Relaxed surfaces of Li4CoSbO6 (C2)

Miller indices refer to the conventional cell with roughly a = 5.2 Å, b = 8.9 Å, c = 5.1 Å, beta = 110.0°. A slab's termination, or an adsorbate's site, needn't be the most stable one. Unless it was free, the lattice is the bulk crystal's, which may come from another functional.

A (001) slab with NH3 added as an adsorbate (8 Co, 3 H, 32 Li, 1 N, 48 O and 8 Sb atoms), relaxed in r2SCAN+U with the first 30 atoms held:
100
Lattice="-10.075 0 0 -5.0375 -8.762 0 0 0 23.8699" pbc="T T F"
Li -7.633 -4.308 6.32
Li -2.594 -4.308 6.32
Li -9.954 -2.734 6.285
Li -4.916 -2.732 6.286
Li -10.878 -7.277 6.441
Li -5.842 -7.278 6.441
O -11.604 -2.931 7.148
O -6.567 -2.93 7.148
O -14.204 -7.19 7.225
O -9.166 -7.19 7.227
O -11.801 -5.735 7.186
O -6.764 -5.735 7.185
O -9.222 -4.386 7.183
O -4.184 -4.385 7.182
O -9.297 -1.384 7.207
O -4.26 -1.382 7.206
O -6.65 -0.02 7.232
O -1.613 -0.021 7.232
Sb -13.407 -8.713 8.163
Sb -8.369 -8.713 8.164
Co -13.401 -5.818 8.276
Co -8.364 -5.818 8.276
Sb -10.862 -4.375 8.312
Sb -5.824 -4.374 8.311
Li -8.339 -2.83 8.345
Li -3.303 -2.831 8.346
Co -5.85 -1.411 8.272
Co -0.812 -1.412 8.272
Li -10.873 -7.319 8.638
Li -5.835 -7.318 8.638
O -7.463 -1.326 9.34
O -2.425 -1.326 9.341
O -12.697 -7.237 9.378
O -7.659 -7.236 9.379
O -9.941 -5.732 9.397
O -4.904 -5.733 9.397
O -12.527 -4.473 9.377
O -7.489 -4.472 9.377
O -10.163 -2.869 9.397
O -5.124 -2.869 9.396
O -9.997 -0.116 9.365
O -4.96 -0.116 9.364
Li -6.72 -2.717 10.648
Li -1.681 -2.72 10.649
Li -9.153 -1.477 10.602
Li -4.12 -1.478 10.599
Li -9.151 -7.096 10.716
Li -4.116 -7.112 10.723
Li -9.128 -4.379 10.698
Li -4.1 -4.387 10.699
Li -6.729 0 10.666
Li -1.697 -0.001 10.678
Li -11.75 -5.861 10.762
Li -6.718 -5.858 10.77
O -5.707 -7.254 11.986
O -10.74 -7.249 11.96
O -8.401 -5.713 12.029
O -3.372 -5.711 12.029
O -10.907 -4.499 11.996
O -5.869 -4.497 12.008
O -8.216 -2.861 11.987
O -3.172 -2.858 11.995
O -5.926 -1.353 11.957
O -0.886 -1.353 11.982
O -8.385 -0.086 11.99
O -3.338 -0.093 11.993
Li -10.034 -2.947 12.721
Li -5.002 -2.93 12.726
Li -12.553 -7.222 12.994
Li -7.534 -7.214 13.014
Sb -15.076 -8.759 13.073
Sb -10.046 -8.754 13.052
Co -10.019 -5.798 13.097
Co -4.983 -5.794 13.104
Co -7.502 -1.435 13.086
Co -2.466 -1.44 13.097
Sb -12.531 -4.336 13.197
Sb -7.502 -4.332 13.203
O -11.602 -5.77 14.149
O -9.221 -4.4 14.135
O -6.699 -2.809 14.137
O -1.664 -2.815 14.149
O -6.656 -0.022 14.142
O -9.326 -7.316 14.23
O -4.281 -7.296 14.236
O -6.575 -5.76 14.167
O -4.166 -4.418 14.157
O -4.071 -1.36 14.177
O -9.089 -1.333 14.204
O -1.616 -0.01 14.194
Li -10.011 -2.879 14.918
Li -4.989 -2.898 14.921
Li -13.214 -8.652 15.123
Li -8.258 -8.693 15.051
Li -11.048 -7.181 15.145
Li -5.972 -7.147 15.062
H -13.406 -6.54 15.851
N -12.678 -6.725 16.552
H -12.178 -5.841 16.587
H -13.123 -6.84 17.456

A (001) slab (8 Co, 32 Li, 48 O and 8 Sb atoms), relaxed in r2SCAN+U with the first 30 atoms held:
96
Lattice="-10.075 0 0 -5.0375 -8.762 0 0 0 23.8699" pbc="T T F"
Li -7.633 -4.308 6.32
Li -2.594 -4.308 6.32
Li -9.954 -2.734 6.285
Li -4.916 -2.732 6.286
Li -10.878 -7.277 6.441
Li -5.842 -7.278 6.441
O -11.604 -2.931 7.148
O -6.567 -2.93 7.148
O -14.204 -7.19 7.225
O -9.166 -7.19 7.227
O -11.801 -5.735 7.186
O -6.764 -5.735 7.185
O -9.222 -4.386 7.183
O -4.184 -4.385 7.182
O -9.297 -1.384 7.207
O -4.26 -1.382 7.206
O -6.65 -0.02 7.232
O -1.613 -0.021 7.232
Sb -13.407 -8.713 8.163
Sb -8.369 -8.713 8.164
Co -13.401 -5.818 8.276
Co -8.364 -5.818 8.276
Sb -10.862 -4.375 8.312
Sb -5.824 -4.374 8.311
Li -8.339 -2.83 8.345
Li -3.303 -2.831 8.346
Co -5.85 -1.411 8.272
Co -0.812 -1.412 8.272
Li -10.873 -7.319 8.638
Li -5.835 -7.318 8.638
O -7.463 -1.325 9.342
O -2.425 -1.327 9.34
O -12.696 -7.238 9.378
O -7.66 -7.235 9.378
O -9.941 -5.732 9.4
O -4.902 -5.732 9.394
O -12.527 -4.472 9.376
O -7.49 -4.471 9.377
O -10.164 -2.87 9.398
O -5.126 -2.868 9.397
O -9.996 -0.113 9.363
O -4.961 -0.115 9.363
Li -6.739 -2.72 10.637
Li -9.183 -1.462 10.626
Li -4.119 -1.468 10.591
Li -9.139 -7.116 10.733
Li -4.117 -7.132 10.705
Li -9.136 -4.381 10.702
Li -4.075 -4.372 10.678
Li -1.679 -2.715 10.654
Li -6.739 -0.002 10.676
Li -1.7 -0.001 10.685
Li -11.746 -5.864 10.759
Li -6.737 -5.867 10.762
O -5.706 -7.25 11.951
O -10.74 -7.246 11.978
O -8.4 -5.711 12.043
O -3.359 -5.707 12.006
O -10.905 -4.497 12.004
O -5.88 -4.492 11.98
O -8.209 -2.854 12.005
O -3.204 -2.897 11.995
O -0.879 -1.356 11.965
O -5.938 -1.34 11.977
O -8.399 -0.085 12.017
O -3.353 -0.108 11.969
Li -10.033 -2.93 12.726
Li -5.029 -2.925 12.669
Li -12.565 -7.226 13.006
Co -4.987 -5.809 13.024
Sb -10.032 -8.751 13.062
Sb -5.034 -8.738 13.097
Li -7.489 -7.204 13.121
Co -10.013 -5.792 13.102
Co -7.509 -1.427 13.104
Co -2.469 -1.45 13.075
Sb -12.533 -4.345 13.194
Sb -7.493 -4.334 13.211
O -9.211 -4.401 14.148
O -6.686 -2.808 14.145
O -1.682 -2.827 14.144
O -1.651 -0.073 14.113
O -9.297 -7.296 14.216
O -4.241 -7.263 14.198
O -11.615 -5.768 14.167
O -6.528 -5.769 14.16
O -4.186 -4.464 14.187
O -9.106 -1.338 14.206
O -4.051 -1.328 14.194
O -6.641 0 14.193
Li -10.035 -2.887 14.925
Li -4.964 -2.821 14.877
Li -13.278 -8.672 15.047
Li -8.166 -8.604 15.074
Li -10.944 -7.125 15.075
Li -5.016 -5.879 15.233
